Relaxed structures from a DFT study of Sb on Ge's site in GeO2 (P42/mnm)

They can include metastable forms, forms that only their symmetry keeps from distorting, and reference structures, such as a clean host or a free molecule. Many lattices were held, and may come from another functional. Learned potentials proposed many of the starting structures, and made any amorphous part.

A supercell with the defect (47 Ge, 96 O and 1 Sb atoms, charge +1), relaxed in r2SCAN:
144
Lattice="0 8.8233 8.6103 8.8233 0 -8.6103 0 8.8233 -8.6103" pbc="T T T"
O 7.472 7.478 -14.354
O 7.968 9.684 -12.915
Ge 6.621 11.032 -12.903
O 7.467 7.481 -11.486
Ge 4.412 8.823 -11.492
O 5.759 10.17 -11.476
O 7.474 11.886 -11.47
O 7.946 5.289 -10.119
Ge 6.584 6.651 -10.057
O 5.262 7.973 -10.045
O 3.562 9.673 -10.045
O 7.965 9.672 -10.043
Ge 6.616 11.028 -10.041
O 5.26 12.376 -10.043
O 7.964 14.095 -10.036
O 7.439 3.027 -8.611
O 5.783 5.748 -8.611
O 3.067 7.479 -8.611
O 7.487 7.452 -8.611
Ge 4.412 8.823 -8.611
O 5.756 10.168 -8.611
O 7.472 11.883 -8.611
O 7.962 0.864 -7.174
Ge 6.586 2.175 -7.151
O 5.276 3.551 -7.174
O 3.563 5.27 -7.178
Ge 2.207 6.619 -7.18
Ge 6.584 6.651 -7.164
O 0.859 7.975 -7.178
O 5.262 7.973 -7.176
O 3.562 9.674 -7.176
O 7.965 9.672 -7.178
Ge 2.24 10.995 -7.164
Ge 6.616 11.028 -7.18
O 5.26 12.376 -7.178
O 7.964 14.094 -7.185
Ge 6.614 15.444 -7.177
O 7.946 5.289 -7.102
O 1.349 5.761 -5.751
O 7.474 11.886 -5.751
O 5.755 1.344 -5.723
O 3.066 3.06 -5.744
O 7.474 3.062 -5.735
Ge 4.411 4.411 -5.739
O 5.754 5.768 -5.735
O 3.065 7.476 -5.745
O 7.467 7.481 -5.735
Ge -0.001 8.823 -5.739
Ge 4.412 8.823 -5.73
O 1.356 10.166 -5.735
O 5.759 10.17 -5.745
O 3.069 11.879 -5.735
Ge 4.412 13.235 -5.739
O 5.757 14.586 -5.744
O 5.273 3.557 -4.304
O 3.55 5.267 -4.306
O 7.963 5.272 -4.276
Ge 2.203 6.615 -4.319
Ge 6.611 6.624 -4.298
O 0.855 7.962 -4.306
O 5.268 7.967 -4.304
O 3.555 9.68 -4.304
O 7.968 9.685 -4.306
Ge 2.212 11.023 -4.298
Ge 6.621 11.032 -4.319
O 0.861 12.374 -4.276
O 5.273 12.38 -4.306
O 3.55 14.09 -4.305
O 7.963 14.096 -4.335
Ge 2.203 15.438 -4.292
Ge 6.611 15.447 -4.313
O 5.268 16.79 -4.307
O 3.069 3.055 -2.876
Ge 0 4.412 -2.944
Ge 4.412 4.412 -2.872
O 1.35 5.761 -2.876
O 5.757 5.763 -2.867
O 3.068 7.48 -2.888
O 7.472 7.478 -2.867
Ge 0.001 8.824 -2.872
Ge 4.412 8.823 -2.871
O 1.352 10.168 -2.867
O 5.755 10.167 -2.888
O 3.066 11.883 -2.867
O 7.474 11.885 -2.876
Ge 4.411 13.234 -2.872
O 1.349 14.584 -2.86
O 5.754 14.591 -2.876
O 3.064 16.299 -2.866
Ge 0 13.235 -2.842
O 0.877 3.534 -1.509
Ge 2.237 6.649 -1.46
Ge 6.586 10.998 -1.46
Ge 2.24 2.172 -1.447
O 3.548 5.273 -1.437
Ge 6.614 6.621 -1.434
O 0.861 7.959 -1.437
O 5.267 7.968 -1.437
O 3.557 9.679 -1.437
O 7.962 9.687 -1.437
Ge 2.209 11.026 -1.434
O 0.86 12.375 -1.426
O 5.276 12.374 -1.437
O 3.563 14.093 -1.433
Ge 2.207 15.442 -1.431
O 0.859 16.798 -1.433
O 1.337 1.371 0
O 3.04 3.075 0
Sb 0 4.411 0
Ge 4.414 4.418 0
O 1.384 5.796 0
O 5.755 5.766 0
O 3.07 7.482 0
O 7.469 7.48 0
Ge 0.007 8.826 0
Ge 4.412 8.823 0
Ge 8.817 8.82 0
O 1.354 10.167 0
O 5.753 10.165 0
O 3.068 11.881 0
Ge 0 13.235 0
Ge 4.409 13.228 0
O 1.352 14.587 0
O 3.548 5.273 1.436
O 0.861 7.959 1.436
O 5.267 7.968 1.437
O 3.557 9.679 1.437
Ge 2.209 11.026 1.433
O 0.86 12.375 1.425
O 0.877 3.534 1.508
Ge 2.237 6.649 1.459
Ge 0 13.235 2.841
Ge 0 4.412 2.943
O 1.35 5.761 2.875
O 3.068 7.48 2.887
Ge 0 8.824 2.871
Ge 4.412 8.823 2.87
O 1.352 10.168 2.866
O 0.855 7.962 4.306
O 3.555 9.679 4.303
Ge 2.212 11.023 4.297
O 0.861 12.374 4.276
Ge 0 8.822 5.738
O 1.356 10.166 5.735
